Relaxed structures from a DFT study of the aqueous cleavage of the Si-O bond of Si(OH)3-OSi(OH)3 (a cluster model of SiO2) by HCl; 3 further explicit waters, its parts already together

They can include metastable forms and fragments. Learned potentials proposed many of the starting structures.

The reactants' complex (1 Cl, 13 H, 10 O and 2 Si atoms, singlet), relaxed in B3LYP-D4 in a continuum of water:
26
pbc="F F F"
O -0.27 -2.615 -0.667
Si 0.282 -1.313 -1.464
O 0.817 -1.907 -2.886
O -0.93 -0.228 -1.682
O 1.5 -0.579 -0.661
Si 1.953 0.327 0.611
O 2.28 -0.568 1.926
O 3.292 1.12 0.133
O 0.718 1.354 0.999
Cl -0.147 -2.458 2.45
O -1.402 0.25 2.115
O -2.938 -0.024 0.154
O -0.363 2.393 -1.26
H -0.277 -2.604 0.321
H 0.995 -1.292 -3.614
H -0.719 0.739 -1.65
H -3.484 -0.823 0.225
H 3.729 1.729 0.746
H 0.332 1.868 0.242
H 0.235 2.863 -1.864
H -2.302 -0.193 -0.585
H -0.611 0.76 1.745
H 1.591 -1.217 2.21
H -1.047 -0.673 2.321
H -1.149 2.958 -1.181
H -2.084 0.131 1.314

The products' complex (1 Cl, 13 H, 10 O and 2 Si atoms, singlet), relaxed in B3LYP-D4 in a continuum of water:
26
pbc="F F F"
O -1.235 1.93 -1.096
Si -1.632 1.166 0.283
O -2.945 1.894 0.931
O -2.125 -0.381 0.101
O -0.301 1.225 1.255
Si 1.461 -1.568 0.194
O 1.258 -2.131 1.697
O 0.112 -1.854 -0.672
O 1.883 0.016 0.145
Cl 3.053 -2.581 -0.639
O -0.147 -0.496 3.355
O 1.151 1.31 -2.247
O 0.096 -1.05 -3.178
H -0.361 1.759 -1.528
H -2.938 2.856 1.038
H -1.43 -1.026 -0.16
H 0.753 -1.584 2.354
H 0.089 -1.595 -1.646
H 1.222 0.614 0.579
H -0.324 0.706 2.098
H 0.318 -0.197 4.154
H -0.988 -0.866 3.671
H 1.663 0.939 -1.497
H 1.72 1.971 -2.67
H 0.458 -0.145 -3.028
H -0.81 -0.913 -3.495

An intermediate (1 Cl, 13 H, 10 O and 2 Si atoms, singlet), relaxed in B3LYP-D4 in a continuum of water:
26
pbc="F F F"
O 0.756 1.239 1.839
Si 0.565 1.703 0.294
O 1.813 2.607 -0.21
O -0.77 2.587 0.027
O 0.394 0.31 -0.652
Si 1.497 -1.13 -0.798
O 0.518 -1.986 0.238
O 1.184 -1.198 -2.415
O 2.726 -0.196 -0.21
Cl 2.954 -2.99 -0.958
O -1.832 -0.059 -1.666
O -2.835 0.868 0.667
O -1.099 -0.737 2.084
H 0.127 0.54 2.148
H 2.666 2.145 -0.274
H -1.624 2.166 0.285
H 0.8 -2.896 0.412
H 1.597 -1.941 -2.879
H 3.573 -0.644 -0.07
H -3.728 1.025 1.009
H -2.005 0.521 -2.425
H -2.431 0.25 -0.94
H -1.282 -1.261 2.878
H -2.396 0.238 1.287
H -0.558 0.172 -1.138
H -0.61 -1.33 1.465
